Relaxed structures from a DFT study of interstitial S at the Frank partial of interstitial type in Si (Fd-3m)

They can include metastable forms and reference structures, such as a clean host or a free molecule. Learned potentials proposed many of the starting structures, and made any amorphous part.

The defect in the dipole's cell (SSi624), relaxed in r2SCAN:
625
Lattice="20.0514 -20.3168 -0.0005 20.2121 20.3168 -0.0013 0 0 15.3992" pbc="T T T"
Si 25.353 -12.402 0.021
Si 18.641 -9.768 0.018
Si 14.133 -9.135 0.002
Si 20.887 -9.026 0.039
Si 14.143 -6.751 0.042
Si 25.545 6.841 0.034
Si 18.799 9.022 0.038
Si 25.571 9.225 0
Si 21.045 9.779 0.016
Si 14.341 12.388 0.021
Si 25.369 -10.062 0.06
Si 27.656 -9.541 0.104
Si 27.656 -7.163 0.121
Si 20.909 -6.68 0.08
Si 29.929 -6.609 0.139
Si 23.184 -6.01 0.101
Si 16.377 -5.89 0.067
Si 23.218 -3.645 0.141
Si 16.39 -3.513 0.119
Si 11.803 -2.807 0.12
Si 18.667 -2.736 0.13
Si 21.032 2.755 0.127
Si 27.788 3.546 0.082
Si 16.453 3.602 0.14
Si 23.302 3.552 0.113
Si 23.322 5.934 0.063
Si 16.497 5.977 0.1
Si 9.778 6.553 0.133
Si 18.774 6.671 0.078
Si 12.044 7.129 0.12
Si 12.043 9.507 0.104
Si 14.325 10.046 0.059
Si 29.958 -4.231 0.187
Si 25.497 -2.975 0.166
Si 18.717 -0.364 0.193
Si 20.992 0.382 0.193
Si 14.167 2.891 0.168
Si 9.757 4.158 0.178
Si 25.436 -0.571 0.279
Si 14.179 0.471 0.281
Si 11.918 -0.294 0.427
Si 27.742 -0.277 0.49
Si 31.407 1.327 1.439
Si 8.299 -1.331 1.471
Si 6.011 -1.129 1.594
Si 33.686 1.131 1.619
Si 35.856 -1.958 1.746
Si 33.749 -1.133 1.661
Si 5.95 1.131 1.652
Si 3.84 1.958 1.738
Si 37.806 1.977 1.733
Si 22.085 18.357 1.731
Si 19.938 19.161 1.75
Si 19.741 -19.146 1.751
Si 17.553 -15.998 1.835
Si 6.385 -4.752 1.84
Si 8.505 -3.624 1.84
Si 31.159 3.643 1.793
Si 33.284 4.779 1.825
Si 22.128 16.017 1.835
Si 24.113 -16.061 1.869
Si 19.747 -15.207 1.854
Si 26.44 -13.257 1.945
Si 13.081 -13.204 1.865
Si 19.747 -12.877 1.897
Si 15.263 -12.231 1.888
Si 21.982 -12.153 1.92
Si 15.272 -9.871 1.925
Si 10.812 -9.548 1.894
Si 17.501 -9.019 1.947
Si 10.856 -7.174 1.889
Si 33.341 -4.755 1.905
Si 35.632 -4.257 1.871
Si 6.358 4.737 1.898
Si 28.838 7.273 1.897
Si 22.193 9.044 1.945
Si 28.881 9.64 1.899
Si 24.414 9.919 1.926
Si 17.707 12.152 1.92
Si 24.426 12.271 1.886
Si 19.939 12.888 1.897
Si 26.612 13.241 1.865
Si 19.936 15.219 1.854
Si 28.741 -10.455 2.034
Si 22.003 -9.82 1.962
Si 24.279 -9.201 1.988
Si 31.011 -7.529 2.05
Si 24.3 -6.842 2.025
Si 17.519 -6.656 1.989
Si 12.982 -6.021 1.972
Si 19.781 -5.885 2.009
Si 12.971 -3.587 2.036
Si 24.454 2.767 2.04
Si 19.883 3.533 2.05
Si 19.916 5.897 2.007
Si 13.111 6.199 2.049
Si 26.683 6.164 2.001
Si 22.174 6.682 1.987
Si 15.39 6.821 2.022
Si 8.693 7.485 2.043
Si 15.413 9.184 1.987
Si 17.686 9.817 1.961
Si 10.96 10.417 2.036
Si 13.259 13.239 1.95
Si 26.582 -6.239 2.051
Si 26.615 -3.84 2.093
Si 19.816 -3.52 2.051
Si 22.105 -2.793 2.069
Si 15.233 -2.734 2.051
Si 22.13 -0.409 2.127
Si 17.576 0.422 2.126
Si 17.597 2.798 2.068
Si 10.793 3.153 2.137
Si 13.072 3.794 2.084
Si 26.657 3.752 2.11
Si 28.917 -3.291 2.183
Si 15.31 -0.34 2.179
Si 24.399 0.354 2.182
Si 10.88 0.717 2.427
Si 28.839 -0.912 2.535
Si 8.826 -0.062 3.333
Si 30.868 0.063 3.311
Si 5.032 -1.917 3.542
Si 32.542 -1.6 3.578
Si 2.877 -1.151 3.646
Si 7.151 1.6 3.571
Si 34.656 1.936 3.557
Si 20.752 -18.342 3.68
Si 36.846 -1.145 3.668
Si 2.84 1.16 3.662
Si 36.809 1.169 3.653
Si 34.494 4.229 3.743
Si 18.931 18.356 3.682
Si 20.825 -16.001 3.775
Si 23.042 -15.265 3.797
Si 16.453 -15.23 3.762
Si 23.074 -12.953 3.842
Si 16.428 -12.907 3.808
Si 18.64 -12.101 3.826
Si 11.956 -10.224 3.815
Si 7.57 -7.674 3.801
Si 9.708 -6.523 3.805
Si 5.18 -4.205 3.756
Si 9.728 -4.136 3.789
Si 32.253 -3.89 3.821
Si 7.443 3.882 3.82
Si 29.974 4.17 3.765
Si 29.989 6.567 3.793
Si 32.124 7.727 3.792
Si 27.735 10.285 3.825
Si 21.05 12.119 3.826
Si 23.258 12.937 3.809
Si 16.617 12.953 3.843
Si 16.647 15.267 3.8
Si 23.223 15.256 3.766
Si 18.86 16.014 3.775
Si 25.354 -12.402 3.872
Si 25.37 -10.061 3.911
Si 18.647 -9.761 3.868
Si 14.117 -9.161 3.853
Si 20.895 -9.015 3.89
Si 14.135 -6.769 3.892
Si 20.922 -6.664 3.93
Si 16.37 -5.899 3.918
Si 27.907 2.833 3.943
Si 23.325 5.926 3.916
Si 18.775 6.67 3.929
Si 25.537 6.86 3.92
Si 18.799 9.021 3.889
Si 25.565 9.238 3.867
Si 21.044 9.778 3.868
Si 14.325 10.045 3.911
Si 14.341 12.387 3.875
Si 27.656 -9.539 3.956
Si 27.657 -7.16 3.975
Si 29.932 -6.617 4.001
Si 23.201 -5.98 3.951
Si 23.244 -3.604 3.992
Si 16.385 -3.519 3.969
Si 25.531 -2.902 4.02
Si 11.803 -2.807 3.971
Si 18.664 -2.74 3.98
Si 18.715 -0.368 4.043
Si 20.99 0.377 4.045
Si 21.034 2.752 3.979
Si 14.168 2.889 4.018
Si 23.309 3.538 3.969
Si 16.454 3.601 3.991
Si 9.757 4.158 4.028
Si 16.497 5.976 3.95
Si 9.778 6.553 3.983
Si 12.044 7.129 3.972
Si 12.043 9.506 3.957
Si 29.955 -4.24 4.066
Si 25.522 -0.477 4.132
Si 14.18 0.47 4.131
Si 11.918 -0.294 4.277
Si 27.784 0.275 4.278
Si 8.299 -1.329 5.321
Si 31.375 1.338 5.315
Si 6.012 -1.127 5.443
Si 33.735 -1.12 5.51
Si 5.95 1.133 5.501
Si 33.666 1.143 5.452
Si 19.744 -19.143 5.604
Si 35.845 -1.949 5.592
Si 3.839 1.959 5.588
Si 37.809 1.98 5.587
Si 22.084 18.361 5.581
Si 19.937 19.164 5.602
Si 24.114 -16.06 5.719
Si 17.55 -15.995 5.683
Si 19.746 -15.204 5.702
Si 13.076 -13.209 5.714
Si 19.75 -12.873 5.747
Si 15.259 -12.232 5.736
Si 10.809 -9.566 5.739
Si 10.857 -7.187 5.736
Si 6.383 -4.749 5.692
Si 35.627 -4.25 5.72
Si 8.504 -3.623 5.69
Si 31.18 3.642 5.676
Si 6.359 4.737 5.748
Si 33.298 4.779 5.683
Si 28.841 7.221 5.73
Si 28.887 9.603 5.736
Si 24.423 12.276 5.742
Si 19.937 12.889 5.746
Si 26.609 13.245 5.718
Si 19.935 15.22 5.703
Si 22.125 16.023 5.682
Si 26.441 -13.256 5.795
Si 21.985 -12.147 5.769
Si 15.271 -9.874 5.774
Si 22.009 -9.813 5.812
Si 24.285 -9.189 5.837
Si 17.5 -9.02 5.796
Si 17.52 -6.658 5.839
Si 12.979 -6.028 5.821
Si 33.335 -4.741 5.75
Si 26.718 6.059 5.81
Si 22.175 6.676 5.838
Si 22.192 9.041 5.796
Si 15.412 9.182 5.837
Si 17.685 9.817 5.81
Si 24.41 9.924 5.786
Si 17.707 12.152 5.77
Si 13.256 13.248 5.798
Si 28.742 -10.453 5.884
Si 31.011 -7.528 5.907
Si 24.309 -6.826 5.873
Si 26.591 -6.212 5.899
Si 19.782 -5.885 5.858
Si 26.628 -3.804 5.937
Si 12.97 -3.592 5.885
Si 19.816 -3.521 5.901
Si 22.104 -2.791 5.92
Si 15.232 -2.737 5.901
Si 24.473 2.749 5.894
Si 17.597 2.796 5.919
Si 19.884 3.53 5.901
Si 26.734 3.609 5.87
Si 13.072 3.791 5.933
Si 19.916 5.894 5.858
Si 13.111 6.195 5.898
Si 15.389 6.82 5.872
Si 8.694 7.486 5.893
Si 10.961 10.417 5.89
Si 28.907 -3.168 5.992
Si 22.13 -0.413 5.976
Si 15.309 -0.343 6.029
Si 24.396 0.35 6.028
Si 17.576 0.42 5.976
Si 10.792 3.152 5.987
Si 28.818 -0.719 6.292
Si 10.88 0.717 6.277
Si 8.825 -0.061 7.183
Si 30.865 0.078 7.192
Si 5.034 -1.911 7.39
Si 32.536 -1.59 7.431
Si 7.15 1.6 7.421
Si 34.639 1.934 7.403
Si 20.754 -18.339 7.532
Si 2.879 -1.149 7.495
Si 36.837 -1.144 7.517
Si 2.841 1.161 7.514
Si 36.796 1.17 7.498
Si 18.925 18.357 7.531
Si 20.824 -15.998 7.623
Si 23.042 -15.263 7.646
Si 16.456 -15.23 7.615
Si 5.176 -4.198 7.604
Si 9.728 -4.141 7.636
Si 29.963 4.168 7.629
Si 34.5 4.227 7.602
Si 29.985 6.562 7.648
Si 32.12 7.723 7.642
Si 27.784 12.627 7.641
Si 16.646 15.27 7.647
Si 23.218 15.268 7.613
Si 18.859 16.015 7.624
Si 23.076 -12.95 7.691
Si 16.426 -12.907 7.657
Si 25.356 -12.397 7.72
Si 18.639 -12.101 7.675
Si 11.954 -10.228 7.664
Si 18.648 -9.76 7.717
Si 14.116 -9.163 7.702
Si 20.896 -9.013 7.739
Si 14.135 -6.771 7.741
Si 9.708 -6.531 7.65
Si 32.251 -3.879 7.671
Si 7.443 3.882 7.67
Si 25.565 6.797 7.735
Si 18.796 9.021 7.738
Si 25.578 9.195 7.697
Si 21.04 9.779 7.714
Si 27.74 10.262 7.661
Si 21.047 12.12 7.673
Si 14.341 12.391 7.722
Si 16.617 12.955 7.692
Si 23.249 12.953 7.653
Si 25.373 -10.055 7.759
Si 27.659 -9.53 7.804
Si 27.657 -7.148 7.82
Si 20.924 -6.662 7.779
Si 29.923 -6.572 7.834
Si 23.204 -5.975 7.801
Si 16.37 -5.899 7.767
Si 23.248 -3.599 7.842
Si 16.386 -3.52 7.819
Si 11.802 -2.81 7.82
Si 18.665 -2.74 7.83
Si 21.042 2.749 7.827
Si 27.891 2.831 7.822
Si 23.321 3.533 7.816
Si 16.452 3.6 7.84
Si 23.331 5.916 7.763
Si 16.495 5.975 7.799
Si 9.778 6.552 7.833
Si 18.771 6.67 7.777
Si 12.045 7.124 7.82
Si 12.045 9.499 7.804
Si 14.325 10.047 7.759
Si 29.94 -4.171 7.883
Si 25.535 -2.891 7.871
Si 18.716 -0.368 7.893
Si 20.992 0.376 7.895
Si 14.166 2.888 7.868
Si 9.757 4.158 7.877
Si 25.524 -0.466 7.983
Si 14.179 0.469 7.981
Si 11.918 -0.296 8.126
Si 27.782 0.302 8.144
Si 8.299 -1.329 9.169
Si 31.379 1.352 9.186
Si 6.012 -1.127 9.294
Si 33.667 1.146 9.312
Si 19.738 -19.143 9.45
Si 35.837 -1.947 9.442
Si 33.725 -1.118 9.368
Si 5.952 1.132 9.352
Si 3.841 1.959 9.438
Si 37.801 1.98 9.434
Si 22.086 18.361 9.43
Si 19.939 19.164 9.447
Si 17.552 -15.995 9.535
Si 6.383 -4.748 9.534
Si 8.504 -3.622 9.536
Si 31.18 3.653 9.536
Si 33.3 4.784 9.538
Si 22.125 16.022 9.535
Si 24.113 -16.06 9.568
Si 19.747 -15.204 9.553
Si 26.441 -13.256 9.644
Si 13.078 -13.206 9.564
Si 19.75 -12.873 9.596
Si 15.261 -12.23 9.585
Si 21.985 -12.147 9.618
Si 15.272 -9.873 9.623
Si 10.81 -9.565 9.587
Si 17.501 -9.019 9.645
Si 10.857 -7.186 9.584
Si 33.336 -4.74 9.597
Si 35.628 -4.249 9.568
Si 6.358 4.737 9.597
Si 28.839 7.225 9.583
Si 22.19 9.042 9.639
Si 28.886 9.606 9.584
Si 24.405 9.932 9.598
Si 17.707 12.153 9.619
Si 24.421 12.282 9.571
Si 19.937 12.889 9.595
Si 13.256 13.25 9.645
Si 26.609 13.247 9.555
Si 19.935 15.22 9.553
Si 28.742 -10.453 9.73
Si 22.009 -9.813 9.66
Si 24.285 -9.189 9.686
Si 31.01 -7.528 9.729
Si 24.309 -6.826 9.722
Si 17.52 -6.657 9.688
Si 26.591 -6.213 9.748
Si 12.979 -6.027 9.669
Si 19.783 -5.884 9.707
Si 12.97 -3.591 9.734
Si 19.883 3.53 9.744
Si 19.914 5.895 9.703
Si 26.717 6.064 9.669
Si 13.111 6.196 9.749
Si 22.173 6.678 9.679
Si 15.389 6.82 9.721
Si 8.694 7.486 9.742
Si 15.412 9.182 9.685
Si 17.685 9.817 9.66
Si 10.96 10.417 9.725
Si 26.63 -3.804 9.784
Si 19.818 -3.52 9.751
Si 28.909 -3.163 9.843
Si 22.107 -2.791 9.771
Si 15.232 -2.737 9.75
Si 22.133 -0.413 9.828
Si 17.576 0.42 9.825
Si 24.473 2.75 9.752
Si 17.597 2.796 9.766
Si 10.792 3.152 9.836
Si 26.733 3.613 9.75
Si 13.072 3.792 9.784
Si 15.309 -0.342 9.878
Si 24.399 0.35 9.883
Si 10.88 0.717 10.126
Si 28.812 -0.715 10.157
Si 8.826 -0.063 11.033
Si 30.858 0.092 11.06
Si 5.033 -1.917 11.24
Si 32.524 -1.591 11.289
Si 2.878 -1.151 11.346
Si 36.797 1.17 11.349
Si 7.152 1.599 11.272
Si 34.64 1.937 11.262
Si 20.753 -18.342 11.379
Si 36.847 -1.144 11.36
Si 2.84 1.16 11.362
Si 18.932 18.356 11.375
Si 20.824 -16.001 11.473
Si 23.041 -15.265 11.496
Si 16.457 -15.23 11.466
Si 23.073 -12.954 11.54
Si 16.429 -12.907 11.505
Si 18.641 -12.101 11.524
Si 11.956 -10.221 11.514
Si 7.569 -7.67 11.485
Si 9.708 -6.521 11.495
Si 5.18 -4.205 11.453
Si 9.728 -4.135 11.484
Si 32.257 -3.885 11.519
Si 7.443 3.882 11.519
Si 29.964 4.18 11.487
Si 34.499 4.23 11.457
Si 29.99 6.576 11.5
Si 25.526 6.882 11.537
Si 32.125 7.731 11.492
Si 25.559 9.253 11.521
Si 27.734 10.29 11.497
Si 21.05 12.119 11.522
Si 23.259 12.937 11.501
Si 16.617 12.955 11.54
Si 16.645 15.269 11.496
Si 23.223 15.256 11.462
Si 18.858 16.014 11.473
Si 25.354 -12.402 11.569
Si 25.369 -10.062 11.607
Si 18.647 -9.761 11.566
Si 14.118 -9.159 11.55
Si 20.896 -9.015 11.588
Si 14.136 -6.767 11.59
Si 20.922 -6.664 11.629
Si 16.371 -5.898 11.616
Si 23.322 5.93 11.607
Si 16.497 5.976 11.649
Si 18.774 6.67 11.626
Si 18.799 9.021 11.587
Si 21.044 9.779 11.563
Si 14.325 10.045 11.607
Si 14.341 12.387 11.568
Si 27.655 -9.54 11.652
Si 27.654 -7.162 11.666
Si 29.928 -6.617 11.663
Si 23.201 -5.981 11.651
Si 29.957 -4.243 11.689
Si 23.248 -3.605 11.692
Si 16.386 -3.518 11.668
Si 25.536 -2.906 11.722
Si 11.803 -2.806 11.668
Si 18.664 -2.739 11.679
Si 18.716 -0.367 11.743
Si 20.991 0.378 11.743
Si 21.033 2.753 11.674
Si 27.895 2.84 11.705
Si 14.168 2.889 11.718
Si 23.306 3.541 11.659
Si 16.453 3.601 11.689
Si 9.757 4.159 11.727
Si 9.778 6.553 11.682
Si 12.043 7.13 11.669
Si 12.042 9.509 11.651
Si 25.528 -0.482 11.834
Si 14.18 0.47 11.83
Si 11.918 -0.294 11.976
Si 27.785 0.258 12.042
Si 8.299 -1.331 13.02
Si 6.011 -1.129 13.143
Si 31.373 1.346 13.071
Si 33.747 -1.127 13.207
Si 5.95 1.131 13.201
Si 33.661 1.138 13.163
Si 19.742 -19.146 13.299
Si 35.856 -1.953 13.283
Si 3.839 1.958 13.287
Si 37.806 1.977 13.283
Si 22.085 18.357 13.28
Si 19.938 19.161 13.299
Si 24.113 -16.061 13.418
Si 17.552 -15.998 13.385
Si 19.747 -15.207 13.403
Si 13.084 -13.199 13.412
Si 19.747 -12.877 13.446
Si 15.266 -12.228 13.433
Si 10.813 -9.544 13.433
Si 10.857 -7.171 13.431
Si 6.384 -4.752 13.388
Si 33.338 -4.753 13.445
Si 35.628 -4.252 13.418
Si 8.505 -3.625 13.388
Si 31.169 3.668 13.4
Si 6.358 4.737 13.448
Si 33.297 4.787 13.392
Si 28.84 7.284 13.415
Si 28.881 9.648 13.422
Si 24.426 12.271 13.432
Si 19.939 12.888 13.445
Si 26.612 13.241 13.411
Si 19.936 15.219 13.402
Si 22.128 16.017 13.383
Si 26.44 -13.257 13.494
Si 21.982 -12.153 13.468
Si 15.274 -9.869 13.472
Si 22.003 -9.82 13.51
Si 24.279 -9.202 13.535
Si 17.502 -9.018 13.494
Si 17.52 -6.655 13.537
Si 12.982 -6.02 13.518
Si 26.636 3.821 13.478
Si 26.673 6.206 13.454
Si 22.173 6.683 13.531
Si 22.192 9.045 13.491
Si 15.412 9.184 13.535
Si 17.686 9.817 13.509
Si 24.415 9.919 13.465
Si 17.707 12.152 13.467
Si 13.258 13.24 13.491
Si 28.741 -10.454 13.581
Si 31.009 -7.522 13.588
Si 24.3 -6.843 13.571
Si 26.581 -6.239 13.596
Si 19.782 -5.885 13.557
Si 26.629 -3.841 13.627
Si 12.971 -3.587 13.584
Si 19.817 -3.519 13.599
Si 28.944 -3.312 13.646
Si 22.106 -2.792 13.619
Si 15.233 -2.734 13.6
Si 17.597 2.798 13.617
Si 24.457 2.777 13.597
Si 19.882 3.533 13.596
Si 13.072 3.794 13.633
Si 19.915 5.897 13.555
Si 13.111 6.199 13.597
Si 15.39 6.821 13.571
Si 8.694 7.486 13.592
Si 10.959 10.421 13.581
Si 22.134 -0.407 13.677
Si 15.31 -0.34 13.728
Si 17.576 0.422 13.675
Si 24.404 0.357 13.719
Si 10.793 3.153 13.686
Si 28.868 -0.949 13.953
Si 10.879 0.717 13.976
Si 8.825 -0.063 14.883
Si 30.882 -0.009 14.896
Si 5.033 -1.917 15.091
Si 32.568 -1.636 15.127
Si 7.15 1.599 15.121
Si 34.646 1.93 15.107
Si 20.753 -18.343 15.229
Si 2.878 -1.153 15.195
Si 36.841 -1.148 15.214
Si 2.84 1.159 15.212
Si 36.802 1.167 15.197
Si 18.928 18.355 15.229
Si 20.824 -16.002 15.324
Si 23.041 -15.266 15.346
Si 16.457 -15.233 15.316
Si 5.18 -4.205 15.304
Si 9.728 -4.138 15.336
S 28.601 1.603 15.308
Si 34.503 4.223 15.302
Si 30.009 4.436 15.322
Si 30.036 6.752 15.346
Si 32.172 7.808 15.341
Si 27.783 12.638 15.342
Si 16.647 15.266 15.346
Si 23.223 15.256 15.314
Si 18.86 16.013 15.323
Si 23.073 -12.954 15.391
Si 16.425 -12.911 15.357
Si 18.636 -12.106 15.375
Si 11.974 -10.168 15.364
Si 9.709 -6.525 15.35
Si 32.265 -3.914 15.373
Si 7.443 3.881 15.369
Si 27.74 10.277 15.362
Si 21.05 12.119 15.374
Si 23.259 12.937 15.355
Si 16.618 12.953 15.39
